Relaxed structures from a DFT study of these cases:
- Fe on Ga's site with added H near the interface of amorphous Al2O3 on amorphous InGaZnO4
- Fe on Ga's site near the interface of amorphous Al2O3 on amorphous InGaZnO4

They can include metastable forms and reference structures, such as a clean host or a free molecule. Learned potentials proposed many of the starting structures, and made any amorphous part.

A periodic cell (Al52FeGa19HIn20O158Zn20, charge +3, net moment 3 μB), relaxed in r2SCAN:
271
Lattice="11 0 0 0 11 0 0 0 25.6374" pbc="T T T"
O 7.572 9.505 0.232
Ga 8.312 3.767 0.303
O 0.284 9.945 0.251
In 2.594 3.966 0.498
Zn 6.972 0.283 0.703
Zn 3.565 0.552 0.681
O 5.714 7.205 0.665
In 9.413 9.123 1.033
Ga 5.706 5.319 1.065
O 8.992 5.331 1.112
In 3.593 7.534 1.076
O 1.408 7.746 1.149
O 5.862 3.256 1.173
In 10.96 6.171 1.155
O 3.853 5.399 1.356
O 9.088 2.667 1.607
Zn 10.984 2.928 1.625
O 3.124 2.213 1.674
O 3.322 9.87 1.657
O 0.433 1.007 1.759
Zn 1.448 9.666 1.849
O 0.934 4.493 2.18
O 5.807 0.313 2.387
O 8.759 10.668 2.434
O 9.609 7.586 2.528
Ga 5.721 2.15 2.559
O 6.394 5.587 2.872
Zn 8.445 5.853 2.936
Ga 10.332 0.364 3.059
O 4.293 7.75 3.092
Ga 2.807 2.041 3.453
Zn 8.784 2.932 3.468
O 0.348 9.776 3.492
In 4.235 9.929 3.539
O 0.99 6.746 3.705
O 7.093 2.162 3.828
O 4.556 2.748 3.906
Zn 4.942 4.756 3.918
Ga 1.296 4.914 3.957
Ga 10.686 8.027 3.962
In 7.331 10.967 4.089
Zn 2.82 7.159 4.186
O 2.902 0.434 4.321
O 9.368 4.55 4.281
In 6.023 7.374 4.263
O 1.625 3.054 4.393
O 10.077 1.517 4.493
O 5.981 9.444 4.544
O 3.172 5.246 4.561
O 7.923 6.929 4.96
Zn 1.528 10.192 5.019
O 2.875 8.835 5.116
O 8.728 10.086 5.416
Ga 5.722 2.486 5.454
O 6.154 4.305 5.549
Zn 0.033 3.031 5.604
O 10.637 8.178 5.775
O 0.797 4.943 5.904
In 8.265 5.045 5.941
O 6.614 0.985 5.959
O 5.061 6.862 6.107
In 2.74 4.058 6.303
In 9.753 0.55 6.417
In 8.626 8.276 6.527
O 4.134 2.409 6.583
Zn 0.245 6.574 6.725
O 0.8 10.775 6.744
Zn 2.726 0.938 6.921
In 3.789 8.256 6.893
O 9.711 2.646 7.095
O 1.482 2.554 7.157
O 4.093 10.382 7.232
Zn 5.666 5.4 7.261
O 9.344 6.355 7.376
In 6.28 10.777 7.561
O 1.68 7.68 7.675
O 7.455 4.414 7.812
O 7.019 8.814 7.766
Ga 0.798 9.315 7.897
O 3.93 4.582 8.025
O 8.382 0.406 8.05
In 7.97 2.503 8.383
Ga 4.313 2.664 8.52
O 5.98 1.873 8.635
O 10.071 9.129 8.592
In 0.19 3.049 8.713
O 3.245 1.142 9.026
Zn 8.492 5.565 9.004
O 4.115 8.304 8.996
Ga 3.806 10.213 9.121
O 5.892 6.092 9.234
O 1.902 9.77 9.407
O 10.901 1.205 9.627
In 6.227 8.144 9.582
Zn 2.178 7.61 9.681
O 5.62 10.367 9.728
O 9.634 4.106 9.849
Ga 4.349 5.299 9.781
In 9.343 10.922 9.844
Zn 1.629 0.594 10.076
O 1.499 3.995 10.096
Ga 9.869 7.986 10.07
O 8.233 7.114 10.209
O 4.352 3.484 10.315
O 0.318 6.935 10.335
O 8.015 1.538 10.417
Zn 6.034 1.197 10.478
O 3.261 6.408 10.773
Ga 2.75 3.15 11.197
In 0.108 5.089 11.263
O 9.716 9.443 11.263
O 2.238 1.475 11.68
In 8.93 2.771 11.731
O 5.959 8.533 11.896
O 3.466 9.193 11.878
Zn 7.536 6.351 11.973
Fe 4.374 7.5 12.014
H 2.775 5.254 12.099
O 5.239 1.191 12.195
O 5.491 6.144 12.286
O 10.8 3.258 12.382
O 8.242 4.635 12.413
Zn 5.037 10.312 12.392
O 2.86 4.403 12.59
O 10.237 1.059 12.783
Ga 9.815 8.937 13.037
Ga 1.104 1.207 13.079
O 8.325 7.78 13.191
O 0.555 8.194 13.306
Ga 2.281 9.018 13.326
O 0.267 5.478 13.378
Zn 4.485 4.921 13.526
O 3.349 7.233 13.452
Ga 5.969 1.985 13.646
O 7.842 2.132 13.598
Ga 6.727 8.437 13.8
O 5.965 3.793 13.921
O 1.599 10.672 13.902
Al 0.056 3.883 14.142
Al 7.789 4.092 14.054
O 6.259 10.192 14.061
O 1.127 2.483 14.324
Al 0.576 6.818 14.454
O 9.569 9.976 14.514
In 9.315 1.096 14.858
O 9.406 3.659 14.869
O 7.506 5.596 15.02
O 3.139 9.141 15.047
O 5.785 7.619 15.235
O 5.373 1.467 15.348
Al 3.677 7.455 15.343
O 4.206 5.683 15.38
O 1.971 6.652 15.476
O 10.22 7.19 15.504
Al 2.032 10.376 15.7
Al 6.189 10.926 15.68
O 3.133 3.397 15.816
O 0.684 4.259 15.941
Al 5.901 5.74 15.884
Al 9.91 8.95 15.955
Al 1.475 2.495 16.09
Al 2.475 5.023 16.056
Al 8.667 6.489 16.078
O 7.842 0.3 16.21
O 2.315 0.975 16.286
O 8.265 8.28 16.322
O 10.595 1.859 16.449
Al 4.652 2.765 16.425
O 0.502 9.639 16.362
Al 9.822 3.528 16.704
O 5.821 4.108 16.759
O 5.543 9.734 16.792
Al 6.613 8.27 16.952
O 8.956 5.107 17.173
O 8.117 2.754 17.252
O 3.925 7.626 17.264
O 6.74 6.441 17.358
O 2.753 10.115 17.627
Al 7.335 4.264 17.654
Al 7.928 1.103 17.805
O 2.497 5.22 17.812
O 4.34 1.929 17.923
Al 4.212 9.264 17.86
O 1.58 2.591 18.027
Al 2.673 1.035 18.144
Al 0.992 9.566 18.098
Al 2.755 6.849 18.381
O 10.358 3.497 18.495
O 6.505 0.507 18.645
O 1.402 7.925 18.551
O 10.242 9.091 18.617
O 9.375 0.786 18.748
Al 10.933 1.774 18.666
Al 1.194 4.295 18.689
O 6.814 8.522 18.719
O 0.941 0.212 18.812
O 0.151 5.73 18.913
Al 9.493 5.038 19.249
Al 7.25 6.798 19.164
O 7.513 4.729 19.338
O 8.984 6.823 19.319
Al 10.732 7.43 19.3
Al 5.145 1.498 19.483
O 4.579 9.313 19.628
Al 9.502 10.288 19.69
Al 6.408 9.961 19.822
O 3.377 0.856 19.867
O 3.496 6.715 19.965
O 5.983 6.383 20.335
O 0.5 1.923 20.438
O 1.931 4.234 20.36
O 6.017 2.794 20.454
O 8.015 10.2 20.541
Al 1.013 0.202 20.728
Al 6.178 4.617 20.802
Al 4.879 7.75 20.767
O 2.087 9.753 20.844
O 5.589 0.34 20.887
O 9.806 4.702 20.967
O 0.136 7.471 21.025
Al 3.785 10.449 20.966
Al 2.985 5.47 21.101
O 10.478 10.391 21.101
Al 1.334 2.994 21.502
O 6.239 8.771 21.458
O 4.421 4.576 21.653
Al 6.624 1.655 21.832
Al 0.091 5.783 21.849
Al 1.684 8.181 21.793
O 3.643 8.268 22.009
O 1.863 6.291 22.183
Al 7.615 9.623 22.165
O 8.286 2.349 22.26
O 7.212 4.868 22.306
Al 8.887 4.196 22.407
O 1.033 0.493 22.537
O 2.733 2.459 22.507
O 0.486 3.991 22.652
O 3.893 10.936 22.773
Al 4.174 3.375 22.932
Al 10.635 10.264 22.887
O 7.008 0.113 23.025
O 9.091 9.093 23.008
O 5.634 2.396 23.14
O 9.815 5.942 23.116
Al 2.502 0.863 23.32
O 0.796 8.882 23.287
O 5.047 6.461 23.6
Al 4.166 7.932 23.643
Al 6.602 5.78 23.709
Al 9.303 7.473 23.773
Al 5.372 10.849 23.765
Al 8.724 1.732 23.881
O 10.029 0.555 24.199
O 9.34 3.552 24.215
O 7.602 7.184 24.203
Al 0.124 3.965 24.341
O 5.38 9.14 24.258
O 4.084 3.494 24.699
O 2.853 8.08 24.782
O 2.166 0.551 24.98
Al 5.735 2.658 25.027
Al 1.066 8.423 25.022
O 6.717 4.631 25.1
O 7.522 1.973 25.191
O 1.022 5.18 25.224
O 10.29 7.686 25.24
Al 6.574 8.238 25.207
O 5.219 0.826 25.259
O 0.62 2.609 25.359
Al 0.463 0.775 25.509

A periodic cell (Al52FeGa19HIn20O158Zn20, charge +2, net moment 4 μB), relaxed in r2SCAN:
271
Lattice="11 0 0 0 11 0 0 0 25.6374" pbc="T T T"
O 7.571 9.496 0.226
O 0.269 9.925 0.238
Ga 8.3 3.76 0.306
In 2.579 3.961 0.503
Zn 6.941 0.266 0.681
Zn 3.538 0.554 0.669
O 5.699 7.202 0.652
In 9.407 9.098 1.047
Ga 5.697 5.318 1.069
O 8.978 5.332 1.092
In 3.578 7.529 1.081
O 1.39 7.731 1.136
O 5.849 3.243 1.175
In 10.953 6.15 1.153
O 3.843 5.397 1.339
O 9.081 2.667 1.608
Zn 10.986 2.904 1.627
O 3.332 9.848 1.626
O 0.412 0.979 1.741
O 3.09 2.207 1.658
Zn 1.455 9.657 1.832
O 0.934 4.478 2.184
O 5.832 0.302 2.374
O 9.637 7.555 2.534
O 8.788 10.613 2.47
Ga 5.786 2.136 2.572
O 6.404 5.579 2.862
Zn 8.457 5.822 2.939
Ga 10.36 0.325 3.08
O 4.309 7.729 3.09
Ga 2.845 2.036 3.451
Zn 8.849 2.899 3.497
O 0.393 9.749 3.495
In 4.268 9.911 3.509
O 1.045 6.731 3.71
O 7.148 2.131 3.836
O 4.595 2.715 3.904
Zn 4.985 4.725 3.945
Ga 1.333 4.895 3.969
Ga 10.73 7.999 3.962
In 7.368 10.94 4.119
Zn 2.866 7.143 4.232
O 2.929 0.407 4.263
O 9.386 4.562 4.256
In 6.048 7.347 4.274
O 1.656 3.039 4.391
O 10.113 1.49 4.49
O 6.017 9.412 4.502
O 3.214 5.222 4.577
O 7.939 6.908 5
Zn 1.573 10.196 5.028
O 2.931 8.844 5.12
Ga 5.758 2.468 5.478
O 6.186 4.283 5.529
O 8.751 10.092 5.488
Zn 0.12 2.986 5.646
O 10.665 8.161 5.769
O 0.856 4.94 5.917
O 6.614 0.941 5.954
In 8.323 5.009 5.959
O 5.086 6.856 6.128
In 2.794 4.071 6.358
In 9.768 0.577 6.472
O 4.185 2.413 6.619
In 8.671 8.252 6.555
Zn 0.306 6.579 6.734
O 0.838 10.787 6.74
In 3.865 8.306 6.899
Zn 2.77 0.954 6.991
O 9.738 2.669 7.039
O 1.528 2.555 7.183
Zn 5.72 5.409 7.289
O 4.173 10.416 7.258
O 9.419 6.334 7.397
O 1.738 7.721 7.647
In 6.391 10.826 7.641
O 7.446 4.455 7.794
O 7.074 8.825 7.799
Ga 0.83 9.344 7.908
O 8.45 0.45 8.145
O 4.012 4.576 8.072
In 8.084 2.577 8.53
Ga 4.41 2.67 8.563
O 6.08 1.882 8.689
O 10.143 9.116 8.661
In 0.225 3.078 8.756
Zn 8.565 5.531 9.021
O 4.186 8.333 9.01
O 3.329 1.156 9.069
Ga 3.892 10.245 9.142
O 5.924 6.109 9.305
O 1.979 9.798 9.389
O 10.954 1.175 9.568
Zn 2.252 7.703 9.632
In 6.299 8.141 9.607
O 9.442 3.833 9.677
O 5.692 10.36 9.802
Ga 4.405 5.269 9.855
O 1.643 3.985 10.003
In 9.386 10.944 9.984
Zn 1.672 0.601 10.073
Ga 10 7.965 10.143
O 8.352 7.091 10.226
O 4.444 3.464 10.372
O 0.502 6.987 10.417
Zn 6.131 1.205 10.56
O 8.067 1.496 10.589
O 3.259 6.447 10.744
Ga 2.814 3.106 11.223
O 9.765 9.402 11.335
In 0.973 5.304 11.566
O 2.188 1.463 11.692
In 9.166 2.804 11.758
Fe 4.373 7.431 11.93
O 3.47 9.157 11.915
Zn 7.846 6.342 12.006
O 5.936 8.451 11.981
O 5.228 1.173 12.233
O 5.356 6.058 12.243
O 10.914 3.655 12.313
O 8.112 4.549 12.391
Zn 5.038 10.288 12.427
O 2.744 4.37 12.554
O 10.13 1.01 12.766
Ga 0.941 1.274 13.026
O 8.358 7.798 13.248
Ga 9.818 9.048 13.15
Ga 2.221 9.126 13.295
Zn 4.363 4.727 13.431
H 2.697 6.343 13.354
O 3.169 7.188 13.451
O 0.535 8.285 13.452
O 0.511 5.662 13.643
Ga 5.972 1.977 13.674
O 7.819 2.177 13.719
Ga 6.734 8.406 13.842
O 1.605 10.774 13.879
O 5.893 3.792 13.985
Al 0.072 4.008 14.118
Al 7.762 4.067 14.056
O 6.275 10.166 14.074
O 1.001 2.508 14.329
Al 0.571 7.002 14.719
O 9.521 9.948 14.691
In 9.331 1.068 14.806
O 9.426 3.789 14.855
O 7.466 5.601 15.009
O 3.141 9.16 14.991
O 5.694 7.597 15.22
O 4.129 5.684 15.333
O 5.334 1.433 15.358
Al 3.666 7.487 15.414
Al 2.029 10.421 15.639
O 1.983 6.76 15.701
O 10.19 7.245 15.736
Al 6.196 10.916 15.684
O 3.094 3.398 15.809
Al 5.835 5.684 15.819
O 0.684 4.275 16.029
Al 1.424 2.511 16.073
Al 2.457 5.033 16.092
Al 8.6 6.503 16.1
O 7.827 0.314 16.224
Al 9.837 8.999 16.214
O 2.285 0.998 16.286
O 8.136 8.273 16.312
O 0.549 9.637 16.323
Al 4.611 2.745 16.402
O 10.551 1.874 16.469
Al 9.798 3.557 16.679
O 5.763 4.092 16.746
O 5.512 9.736 16.785
Al 6.502 8.221 16.949
O 8.907 5.121 17.193
O 8.074 2.786 17.251
O 6.663 6.395 17.345
O 3.945 7.658 17.307
Al 7.274 4.292 17.641
O 2.765 10.151 17.633
Al 7.893 1.134 17.789
O 4.315 1.937 17.921
O 2.518 5.213 17.854
Al 4.213 9.302 17.889
O 1.552 2.586 18.036
Al 1.027 9.59 18.037
Al 2.655 1.061 18.132
Al 2.723 6.867 18.372
O 10.146 9.101 18.4
O 10.327 3.508 18.49
O 6.478 0.511 18.644
Al 10.895 1.781 18.626
O 1.369 7.961 18.553
O 9.335 0.799 18.739
Al 1.157 4.298 18.656
O 6.728 8.493 18.716
O 0.894 0.198 18.794
O 0.118 5.747 18.856
Al 9.457 5.049 19.203
Al 7.198 6.777 19.157
Al 10.696 7.433 19.237
O 7.461 4.753 19.333
O 8.943 6.848 19.287
Al 5.123 1.51 19.476
Al 9.477 10.277 19.618
O 4.549 9.337 19.652
Al 6.381 9.96 19.814
O 3.346 0.878 19.869
O 3.449 6.738 19.968
O 0.458 1.909 20.419
O 5.993 2.803 20.449
O 1.868 4.244 20.351
O 5.94 6.386 20.351
O 8.005 10.159 20.502
Al 0.984 0.191 20.694
Al 6.144 4.622 20.804
Al 4.844 7.758 20.773
O 2.078 9.757 20.834
O 5.571 0.352 20.883
O 9.766 4.726 20.929
O 0.109 7.484 20.966
O 10.467 10.328 21.032
Al 3.761 10.475 20.96
Al 2.941 5.47 21.083
Al 1.282 2.991 21.48
O 6.207 8.78 21.46
O 4.373 4.569 21.643
Al 6.602 1.665 21.826
Al 0.047 5.797 21.805
Al 1.662 8.179 21.767
O 3.61 8.254 22.019
Al 7.595 9.621 22.142
O 8.268 2.35 22.249
O 1.81 6.288 22.162
O 7.189 4.862 22.302
Al 8.878 4.205 22.39
O 0.992 0.473 22.506
O 2.68 2.46 22.502
O 0.412 3.972 22.63
Al 10.607 10.242 22.847
O 3.865 10.944 22.762
Al 4.135 3.367 22.926
O 6.989 0.11 23.007
O 9.069 9.087 22.984
O 5.605 2.398 23.13
O 9.781 5.953 23.081
Al 2.456 0.855 23.301
O 0.767 8.864 23.265
O 5.028 6.453 23.592
Al 4.146 7.923 23.646
Al 6.582 5.772 23.709
Al 5.349 10.846 23.749
Al 9.28 7.472 23.764
Al 8.708 1.733 23.871
O 10.003 0.54 24.173
O 9.312 3.554 24.21
O 7.581 7.181 24.194
Al 0.101 3.943 24.331
O 5.362 9.139 24.252
O 4.058 3.484 24.693
O 2.83 8.069 24.777
O 2.137 0.535 24.961
Al 5.715 2.657 25.024
Al 1.044 8.408 25.008
O 6.694 4.621 25.098
O 5.197 0.822 25.243
O 7.503 1.964 25.181
O 1.003 5.156 25.212
O 10.271 7.672 25.228
Al 6.559 8.238 25.202
O 0.585 2.585 25.345
Al 0.433 0.754 25.497

A periodic cell (Al52FeGa19HIn20O158Zn20, charge +1, net moment 5 μB), relaxed in r2SCAN:
271
Lattice="11 0 0 0 11 0 0 0 25.6374" pbc="T T T"
O 7.584 9.508 0.222
O 0.295 9.948 0.243
Ga 8.312 3.778 0.309
In 2.585 3.971 0.49
Zn 6.969 0.282 0.693
Zn 3.568 0.565 0.68
O 5.719 7.211 0.665
In 9.424 9.126 1.042
Ga 5.703 5.321 1.067
O 8.98 5.352 1.099
In 3.587 7.534 1.077
O 1.404 7.75 1.139
O 5.862 3.253 1.173
In 10.958 6.174 1.163
O 3.85 5.405 1.322
O 3.101 2.227 1.645
O 9.093 2.685 1.606
Zn 10.995 2.925 1.639
O 3.349 9.848 1.604
O 0.421 1.003 1.748
Zn 1.473 9.673 1.846
O 0.933 4.503 2.18
O 5.831 0.32 2.361
O 8.787 10.648 2.446
O 9.641 7.58 2.523
Ga 5.786 2.152 2.575
O 6.39 5.573 2.863
Zn 8.447 5.854 2.947
Ga 10.36 0.343 3.082
O 4.275 7.728 3.09
Ga 2.832 2.047 3.435
Zn 8.836 2.916 3.492
O 0.39 9.766 3.493
In 4.259 9.909 3.501
O 1.035 6.745 3.714
O 7.144 2.141 3.837
O 4.582 2.719 3.894
Zn 4.962 4.727 3.945
Ga 1.325 4.904 3.969
Ga 10.723 8.018 3.961
In 7.351 10.957 4.109
O 2.902 0.394 4.186
O 9.356 4.575 4.262
Zn 2.854 7.151 4.274
In 6.014 7.348 4.263
O 1.628 3.039 4.36
O 10.096 1.507 4.491
O 6.015 9.411 4.463
O 3.189 5.22 4.568
O 7.914 6.924 4.957
Zn 1.58 10.215 5.037
O 2.931 8.857 5.143
O 8.75 10.101 5.441
Ga 5.704 2.461 5.499
O 6.141 4.281 5.538
Zn 0.098 2.988 5.629
O 10.627 8.161 5.761
O 6.548 0.915 5.932
O 0.828 4.931 5.907
In 8.251 5.03 5.938
O 5.038 6.856 6.1
In 2.783 4.07 6.366
In 9.748 0.568 6.465
In 8.62 8.284 6.539
O 4.138 2.37 6.598
Zn 0.236 6.563 6.711
O 0.801 10.776 6.729
In 3.861 8.306 6.939
Zn 2.743 0.941 7.066
O 1.498 2.536 7.144
O 9.726 2.651 7.063
Zn 5.614 5.388 7.305
O 4.103 10.404 7.316
O 9.338 6.363 7.357
O 1.692 7.691 7.629
In 6.298 10.858 7.659
O 7.44 4.409 7.776
O 7.019 8.858 7.785
Ga 0.805 9.33 7.904
O 8.388 0.474 8.107
O 3.96 4.539 8.057
In 8.079 2.6 8.548
Ga 4.349 2.725 8.578
O 10.064 9.135 8.565
O 6.038 1.946 8.675
In 0.214 3.025 8.708
Zn 8.45 5.584 8.974
O 3.281 1.179 9.091
O 4.156 8.323 9.053
O 5.944 6.123 9.162
Ga 3.815 10.209 9.233
O 1.9 9.783 9.376
Zn 2.179 7.446 9.545
O 10.925 1.157 9.57
In 6.272 8.168 9.632
O 9.577 4.037 9.708
O 5.653 10.412 9.779
In 9.339 10.939 9.906
Ga 9.86 7.989 10.041
Zn 1.645 0.563 10.131
O 1.501 3.998 10.051
Ga 4.666 5.314 10.197
O 0.287 6.903 10.25
O 8.241 7.108 10.201
O 4.384 3.467 10.41
Zn 6.046 1.267 10.525
O 8.04 1.546 10.519
O 3.207 6.365 10.695
Ga 2.713 3.191 11.209
In 0.095 5.104 11.205
O 9.701 9.408 11.251
O 2.141 1.52 11.694
Fe 4.194 7.55 11.843
O 3.391 9.46 11.796
In 9.05 2.615 11.933
O 5.504 5.928 11.891
Zn 7.511 6.277 11.945
O 5.941 8.516 11.931
O 5.274 1.216 12.241
O 10.858 3.432 12.342
O 8.272 4.577 12.407
Zn 5.049 10.324 12.396
O 2.934 4.231 12.733
O 10.114 0.901 12.819
H 2.188 4.831 12.939
Ga 0.934 1.237 13.041
Ga 9.812 8.962 13.046
O 8.334 7.745 13.176
O 0.58 8.268 13.292
Ga 2.315 9.149 13.284
Zn 4.56 5.039 13.391
O 0.602 5.519 13.398
O 3.358 7.371 13.453
Ga 5.962 2.036 13.685
Ga 6.72 8.441 13.732
O 7.843 2.17 13.755
O 5.962 3.842 13.945
O 1.551 10.745 13.92
Al 0.081 3.961 14.117
Al 7.796 4.106 14.058
O 6.295 10.2 14.063
O 1.026 2.482 14.337
Al 0.689 6.906 14.44
O 9.515 9.874 14.592
In 9.356 0.986 14.848
O 9.444 3.833 14.867
O 7.487 5.605 15.033
O 3.154 9.23 15.061
O 5.81 7.635 15.227
O 4.196 5.716 15.314
Al 3.679 7.516 15.299
O 5.365 1.47 15.375
O 10.273 7.168 15.458
O 1.999 6.729 15.566
Al 1.998 10.426 15.664
Al 6.206 10.93 15.669
O 3.118 3.411 15.832
Al 5.871 5.749 15.871
O 0.71 4.287 15.975
Al 8.732 6.454 15.998
Al 9.93 8.891 16.002
Al 1.458 2.528 16.078
Al 2.496 5.058 16.053
O 7.847 0.304 16.233
O 2.28 0.999 16.311
Al 4.636 2.774 16.423
O 8.309 8.186 16.397
O 0.513 9.637 16.375
O 10.556 1.881 16.465
Al 9.805 3.558 16.683
O 5.785 4.12 16.761
O 5.575 9.741 16.795
Al 6.62 8.242 16.938
O 8.092 2.806 17.246
O 8.947 5.149 17.193
O 3.94 7.66 17.257
O 6.652 6.416 17.401
Al 7.304 4.328 17.64
O 2.765 10.155 17.676
Al 7.92 1.149 17.792
O 2.519 5.239 17.821
Al 4.226 9.295 17.84
O 4.324 1.947 17.933
O 1.565 2.608 18.041
Al 2.661 1.058 18.147
Al 1.014 9.586 18.101
Al 2.764 6.881 18.354
O 10.345 3.525 18.488
Al 10.918 1.802 18.648
O 1.404 7.945 18.567
O 10.24 9.107 18.61
O 6.503 0.541 18.65
Al 1.187 4.322 18.658
O 6.813 8.533 18.717
O 0.918 0.229 18.82
O 9.357 0.821 18.757
O 0.142 5.756 18.903
Al 9.484 5.057 19.235
Al 7.24 6.811 19.16
O 7.503 4.742 19.343
Al 10.723 7.449 19.301
O 8.974 6.839 19.355
Al 5.138 1.521 19.481
O 4.584 9.339 19.625
Al 9.501 10.314 19.675
Al 6.41 9.982 19.802
O 3.361 0.89 19.887
O 3.499 6.74 19.951
O 1.918 4.258 20.348
O 0.483 1.942 20.44
O 5.985 6.404 20.354
O 6.011 2.811 20.459
O 8.014 10.213 20.531
Al 1.006 0.222 20.721
Al 6.182 4.636 20.793
Al 4.878 7.774 20.754
O 2.085 9.77 20.845
O 5.585 0.358 20.885
O 9.806 4.71 20.959
O 0.134 7.487 21.026
Al 3.782 10.472 20.955
Al 2.983 5.489 21.077
O 10.472 10.405 21.096
Al 1.33 3.016 21.485
O 6.234 8.791 21.462
O 4.413 4.59 21.642
Al 6.62 1.668 21.826
Al 0.089 5.795 21.836
Al 1.686 8.194 21.786
O 3.642 8.273 22.007
O 1.863 6.302 22.17
Al 7.614 9.636 22.153
O 8.285 2.357 22.255
O 7.212 4.874 22.306
Al 8.889 4.206 22.398
O 1.03 0.502 22.534
O 2.728 2.474 22.498
O 0.485 4.003 22.649
O 3.89 10.947 22.767
Al 4.172 3.389 22.922
Al 10.635 10.273 22.88
O 7.006 0.122 23.02
O 9.087 9.101 23
O 5.634 2.413 23.134
O 9.812 5.955 23.105
Al 2.499 0.877 23.313
O 0.795 8.891 23.282
O 5.046 6.462 23.604
Al 4.165 7.932 23.639
Al 6.601 5.783 23.709
Al 9.301 7.483 23.767
Al 5.369 10.85 23.756
Al 8.723 1.743 23.877
O 10.025 0.561 24.193
O 9.336 3.562 24.207
O 7.601 7.189 24.198
Al 0.119 3.97 24.337
O 5.379 9.143 24.256
O 4.08 3.501 24.689
O 2.848 8.072 24.77
O 2.167 0.565 24.973
Al 5.732 2.665 25.024
Al 1.065 8.425 25.019
O 6.713 4.632 25.096
O 5.217 0.833 25.242
O 7.522 1.978 25.186
O 1.012 5.187 25.219
O 10.287 7.694 25.233
Al 6.576 8.243 25.207
O 0.61 2.613 25.353
Al 0.463 0.779 25.509
